Relaxed surfaces of In3GeO6 (R-3)

Miller indices refer to the conventional cell with roughly a = 9.2 Å, c = 10.7 Å. A slab's termination, or an adsorbate's site, needn't be the most stable one. Unless it was free, the lattice is the bulk crystal's, which may come from another functional.

A (0001) slab (12 Ge, 36 In and 72 O atoms), relaxed in r2SCAN with the first 42 atoms held:
120
Lattice="9.181 0 0 0 15.902 0 0 0 24.8191" pbc="T T F"
Ge 4.591 2.65 10.663
Ge 0 10.601 10.663
O 8.357 1.817 11.397
O 3.429 6.329 11.397
O 6.576 7.756 11.397
O 3.767 9.768 11.397
O 8.019 14.28 11.397
O 1.985 15.707 11.397
O 5.116 1.231 11.846
O 3.099 2.905 11.846
O 5.557 3.815 11.846
O 0.525 9.182 11.846
O 7.689 10.856 11.846
O 0.967 11.766 11.846
In 0.845 3.192 12.004
In 6.932 5.623 12.004
In 1.403 7.087 12.004
In 5.436 11.143 12.004
In 2.342 13.574 12.004
In 5.994 15.038 12.004
Ge 0 0 12.41
Ge 4.591 7.951 12.41
In 3.187 0.864 12.815
In 6.839 2.328 12.815
In 3.745 4.759 12.815
In 7.778 8.815 12.815
In 2.249 10.279 12.815
In 8.336 12.71 12.815
O 8.214 4.136 12.973
O 1.492 5.046 12.973
O 8.656 6.72 12.973
O 3.624 12.087 12.973
O 6.082 12.997 12.973
O 4.065 14.671 12.973
O 7.196 0.195 13.422
O 1.162 1.622 13.422
O 5.414 6.134 13.422
O 2.605 8.146 13.422
O 5.752 9.573 13.422
O 0.824 14.085 13.422
Ge 0 5.301 14.156
Ge 4.591 13.252 14.156
Ge 0.119 15.875 7.271
In 5.198 0.672 7.573
O 6.281 12.971 8.02
O 3.916 14.746 8.039
O 8.121 3.969 8.059
O 1.675 5.023 8.075
O 8.545 6.897 8.089
O 3.512 11.903 8.097
O 7.79 0.189 8.39
O 1.028 1.267 8.404
O 0.685 14.413 8.46
O 5.28 6.328 8.555
O 2.821 8.171 8.604
O 5.666 9.36 8.555
In 2.231 3.078 8.728
In 6.811 11.052 8.739
In 1.57 12.465 8.732
In 6.15 4.484 8.751
In 0.788 8.305 8.785
Ge 9.171 5.29 8.95
Ge 4.619 13.277 8.953
In 3.244 6.171 9.232
In 6.783 7.664 9.224
In 3.737 10.015 9.229
In 8.229 2.137 9.309
In 7.645 14.123 9.313
In 2.473 15.608 9.35
O 8.629 12.051 9.447
O 3.57 1.562 9.457
O 6.102 2.521 9.508
O 4.006 4.084 9.487
O 8.262 9.425 9.474
O 1.482 10.426 9.475
O 0.626 3.686 10.004
O 5.224 11.73 10.031
O 2.918 13.47 10.044
O 5.609 14.488 10.029
O 7.582 5.487 10.051
O 0.99 6.55 10.051
O 3.572 1.414 14.79
O 6.263 2.432 14.775
O 3.957 4.172 14.788
O 8.191 9.352 14.768
O 1.599 10.415 14.769
O 8.555 12.216 14.815
O 7.699 5.476 15.344
O 0.919 6.477 15.345
O 5.175 11.818 15.332
O 3.079 13.381 15.312
O 0.552 3.851 15.372
O 5.611 14.34 15.362
In 6.708 0.294 15.469
In 1.536 1.779 15.506
In 0.952 13.765 15.51
In 5.444 5.887 15.59
In 2.398 8.238 15.595
In 5.937 9.731 15.587
Ge 4.562 2.625 15.866
Ge 0.01 10.612 15.87
In 8.393 7.597 16.035
In 7.611 3.437 16.087
In 2.371 4.85 16.08
In 3.031 11.418 16.068
In 6.95 12.824 16.091
O 6.36 7.731 16.215
O 3.515 6.542 16.264
O 3.901 9.574 16.264
O 8.496 1.489 16.359
O 8.153 14.635 16.415
O 1.391 15.713 16.429
O 5.669 3.999 16.722
O 0.636 9.005 16.73
O 7.506 10.879 16.745
O 5.265 1.156 16.78
O 2.9 2.931 16.799
O 1.06 11.933 16.76
In 3.983 15.23 17.246
Ge 9.062 0.027 17.548

A (0001) slab (6 Ge, 18 In and 36 O atoms), relaxed in r2SCAN with the first 20 atoms held:
60
Lattice="9.181 0 0 4.5905 7.951 0 0 0 24.0855" pbc="T T F"
O 10.005 3.484 10.663
O 7.196 5.496 10.663
O 10.343 6.922 10.663
O 3.624 1.486 11.113
O 6.082 2.395 11.113
O 4.065 4.07 11.113
In 8.336 2.108 11.271
In 12.368 6.165 11.271
In 6.839 7.629 11.271
Ge 9.181 5.301 11.676
In 5.436 0.542 12.081
In 2.342 2.972 12.081
In 5.994 4.437 12.081
O 7.689 0.255 12.239
O 0.967 1.165 12.239
O 5.116 6.531 12.239
O 8.019 3.679 12.689
O 11.166 5.106 12.689
O 8.357 7.117 12.689
Ge 0 0 13.422
O 7.491 0.235 7.346
O 1.048 1.346 7.346
O 5.232 6.37 7.346
O 8.099 3.886 7.841
O 10.947 5.071 7.841
O 8.497 6.945 7.841
In 2.996 0.822 8.021
In 6.972 2.183 8.021
In 3.804 4.946 8.021
Ge 0 0 8.242
In 10.032 3.247 8.497
In 6.978 5.591 8.497
In 10.534 7.064 8.497
O 5.187 1.264 8.746
O 3.092 2.827 8.746
O 5.493 3.86 8.746
O 8.553 1.502 9.315
O 12.785 6.656 9.315
O 6.205 7.744 9.315
Ge 4.591 2.65 9.924
O 5.288 1.081 14.111
O 2.883 2.831 14.111
O 5.601 4.039 14.111
O 8.665 1.431 14.625
O 12.79 6.788 14.625
O 6.088 7.682 14.625
In 7.719 3.435 14.759
In 11.528 4.967 14.759
In 8.297 7.5 14.759
Ge 4.591 2.65 15.186
In 6.887 0.407 15.586
In 1.5 1.783 15.586
In 5.385 5.76 15.586
O 9.78 3.865 15.67
O 7.638 5.5 15.67
O 10.125 6.537 15.67
O 3.568 1.302 16.052
O 6.27 2.439 16.052
O 3.934 4.211 16.052
Ge 9.181 5.301 16.842

A (12-32) slab (8 Ge, 24 In and 48 O atoms), relaxed in r2SCAN with the first 32 atoms held:
80
Lattice="8.7694 0 0 -0.4213 11.154 0 0 0 24.4842" pbc="T T F"
O 3.461 5.887 10.495
O 0.254 8.713 10.513
O 6.28 8.11 10.565
O 6.35 2.959 10.839
Ge 8.137 1.617 10.939
Ge 7.927 7.194 10.939
In 5.061 10.006 10.891
O 1.155 0.275 11.039
In 2.023 4.382 10.987
O 0.804 6.277 11.313
O 6.83 5.675 11.364
O 3.623 8.501 11.383
O 3.458 2.799 11.728
In 4.938 6.713 11.731
O 6.791 10.877 11.69
In 2.908 0.714 12.101
In -0.208 9.896 12.384
In 6.531 3.896 12.753
O 8.011 7.81 12.756
O 4.256 10.886 12.794
O 7.846 2.109 13.102
O 4.639 4.934 13.12
O 1.896 4.332 13.172
O 1.544 10.335 13.445
Ge 3.542 3.415 13.546
In 0.677 6.227 13.497
Ge 3.331 8.992 13.546
In 6.407 0.604 13.594
O 5.119 7.65 13.646
O 5.189 2.499 13.919
O 2.445 1.897 13.971
O 8.007 4.722 13.989
In 0.324 6.043 7.069
In 6.709 0.32 7.384
O 4.659 1.25 7.942
O 8.506 4.02 7.932
O 7.55 9.609 7.867
O 4.684 6.935 8.074
O 2.013 0.74 8.227
O 2.14 6.258 8.385
In 6.274 8.121 8.411
In 1.004 2.525 8.474
Ge 3.284 11.015 8.615
Ge 3.797 5.555 8.693
O 4.918 9.991 8.737
O 5.179 4.381 8.754
O 2.25 9.531 8.777
In 0.281 10.398 9.044
O 2.733 3.687 9.084
O 7.839 6.602 9.126
O 8.045 1.086 9.218
In 7.187 4.555 9.449
In 4.521 2.551 9.659
In 2.127 7.742 9.957
O 4.03 0.466 10.321
O 0.318 3.124 10.594
O 2.382 7.485 13.89
O 7.438 10.143 14.163
In 0.573 2.868 14.527
In 6.948 8.059 14.825
In 4.282 6.055 15.035
O 3.424 9.524 15.267
In 2.419 0.212 15.44
O 3.63 4.007 15.359
O -0.034 6.922 15.4
O 6.551 0.618 15.747
O 0.45 1.078 15.707
O 6.289 6.228 15.73
Ge 7.672 5.055 15.791
Ge 7.763 10.749 15.869
In 1.696 8.085 16.01
In 5.195 2.488 16.074
O 0.56 4.351 16.099
O 0.686 9.87 16.257
O 6.785 3.674 16.41
O 6.809 9.36 16.542
O 3.919 1 16.617
O 2.963 6.589 16.552
In 4.76 10.29 17.1
In 2.376 4.567 17.415

A (01-12) slab (6 Ge, 18 In and 36 O atoms), relaxed in r2SCAN:
60
Lattice="6.3481 0 0 0 9.181 0 0 0 26.5663" pbc="T T F"
In 5.241 4.019 7.44
In 4.393 6.787 7.533
O 2.899 3.716 7.552
O 5.869 8.245 7.569
O 5.012 1.913 7.9
In 2.88 1.758 8.241
O 2.338 6.432 8.177
Ge 5.505 0.367 8.694
O 3.642 9.003 8.783
O 1.046 0.798 9.025
Ge 2.472 4.747 9.023
O 0.625 4.07 9.05
O 4.334 5.191 9.245
In 1.908 7.949 9.621
O 2.785 2.964 10.083
O 6.239 7.596 10.235
In 6.051 5.494 10.41
O 5.334 1.032 10.584
In 0.771 2.347 10.563
O 1.914 5.63 10.623
In 3.965 2.34 11.703
O 5.79 3.665 11.662
O 2.828 8.186 11.673
In 5.153 8.381 11.838
O 4.963 6.14 12.278
O 1.889 1.676 12.372
In 2.794 6.039 12.454
O 3.617 4.006 13.108
O 4.17 0.642 13.234
Ge 2.301 0 13.283
Ge 5.475 4.591 13.283
O 0.432 8.539 13.332
O 0.985 5.175 13.458
In 1.808 3.142 14.112
O 2.713 7.505 14.194
O 5.988 3.041 14.289
In 5.797 0.8 14.728
O 1.774 0.995 14.894
O 5.16 5.516 14.904
In 0.638 6.841 14.863
O 2.688 3.551 15.943
In 3.832 6.834 16.003
O 5.616 8.149 15.983
In 4.9 3.687 16.156
O 4.712 1.585 16.331
O 1.817 6.217 16.483
In 2.694 1.232 16.945
O 0.268 3.991 17.321
Ge 2.131 4.434 17.543
O 3.977 5.111 17.516
O 3.556 8.383 17.541
O 0.96 0.178 17.783
Ge 5.445 8.814 17.873
In 1.722 7.423 18.326
O 2.264 2.749 18.389
O 5.939 7.268 18.667
O 5.081 0.936 18.997
In 0.209 2.394 19.033
O 1.703 5.465 19.015
In 5.709 5.162 19.126

A (10-11) slab (8 Ge, 24 In and 48 O atoms), relaxed in r2SCAN with the first 34 atoms held:
80
Lattice="8.7694 0 0 0 9.181 0 0 0 27.0082" pbc="T T F"
O 0.734 3.429 11.214
O 5.119 8.019 11.214
O 6.791 2.605 11.437
O 2.407 7.196 11.437
In 8.561 1.403 11.451
In 4.176 5.994 11.451
Ge 3.331 0 11.894
Ge 7.716 4.591 11.894
In 2.487 3.187 12.338
In 6.871 7.778 12.338
O 4.256 1.985 12.351
O 8.641 6.576 12.351
O 1.544 1.162 12.574
O 5.929 5.752 12.574
O 7.421 0.525 13.215
O 3.036 5.116 13.215
In 5.986 2.249 13.504
In 1.601 6.839 13.504
O 7.425 3.767 13.954
O 3.04 8.357 13.954
O 2.024 3.099 14.549
O 6.409 7.689 14.549
In 1.725 0.845 14.682
In 6.109 5.436 14.682
O 4.767 3.624 14.849
O 0.383 8.214 14.849
Ge 7.505 0 15.061
Ge 3.121 4.591 15.061
O 5.859 0.967 15.274
O 1.474 5.557 15.274
In 0.132 3.745 15.44
In 4.517 8.336 15.44
O 8.602 1.492 15.573
O 4.217 6.082 15.573
In 1.831 6.982 6.825
O 7.829 4.305 7.529
O 3.198 8.584 7.662
O 2.291 2.981 8.401
O 6.69 7.55 8.364
In 2.032 0.85 8.544
O 4.941 3.631 8.523
In 6.412 5.367 8.458
O 0.561 8.173 8.496
In 0.357 3.711 8.943
O 1.839 5.451 8.924
O 6.18 0.761 9.03
Ge 3.357 4.405 8.968
In 4.766 8.275 8.99
Ge 7.709 8.974 8.959
O 0.058 1.432 9.177
O 4.466 6.054 9.181
O 3.486 0.763 10.094
O 7.821 5.336 10.145
In 5.125 2.245 10.167
In 0.698 6.816 10.237
O 3.63 4.049 10.73
O 8.063 8.602 10.718
O 3.216 0.836 16.175
O 7.566 5.368 16.174
In 4.795 2.452 16.665
In 0.424 7.019 16.698
O 3.221 3.993 16.835
O 7.638 8.623 16.858
O 0.139 3.608 17.661
O 2.133 7.77 17.675
O 4.568 8.213 17.662
In 8.163 1.459 17.812
O 6.453 3.15 17.849
Ge 2.948 0.214 17.876
Ge 7.285 4.827 17.901
In 3.698 6.054 17.878
O 1.462 1.24 18.373
O 5.776 5.801 18.364
O 3.982 1.615 18.538
O 8.255 6.268 18.497
In 6.565 7.796 18.52
In 2.14 3.276 18.558
O 6.977 0.505 19.272
O 2.77 4.991 19.361
In 5.619 2.011 20.186
